Relaxed crystal structures

NaLi4N (R-3m), relaxed in r2SCAN:
{"group": "R-3m", "cell": {"a": 3.598, "c": 28.968}, "sites": [["N", "3a", 0, 0, 0], ["Na", "3b", 0, 0, 0.5], ["Li", "6c", 0, 0, 0.0657], ["Li", "6c", 0, 0, 0.3317]]}

Na2Sr6N3 (R-3m), relaxed in r2SCAN:
{"group": "R-3m", "cell": {"a": 3.831, "c": 81.747}, "sites": [["N", "3a", 0, 0, 0], ["Sr", "6c", 0, 0, 0.3167], ["Sr", "6c", 0, 0, 0.0689], ["N", "6c", 0, 0, 0.2475], ["Sr", "6c", 0, 0, 0.4357], ["Na", "6c", 0, 0, 0.1472]]}

Na2Ca6N3 (R-3m), relaxed in r2SCAN:
{"group": "R-3m", "cell": {"a": 3.599, "c": 76.791}, "sites": [["N", "3a", 0, 0, 0], ["Ca", "6c", 0, 0, 0.3171], ["Ca", "6c", 0, 0, 0.0673], ["N", "6c", 0, 0, 0.2496], ["Ca", "6c", 0, 0, 0.433], ["Na", "6c", 0, 0, 0.1457]]}

NaBa2N (P-3m1), relaxed in r2SCAN:
{"group": "P-3m1", "cell": {"a": 3.989, "c": 21.199}, "sites": [["Ba", "2d", "1/3", "2/3", 0.1099], ["N", "2d", "1/3", "2/3", 0.8192], ["Ba", "2c", 0, 0, 0.2509], ["Na", "2d", "1/3", "2/3", 0.4285]]}
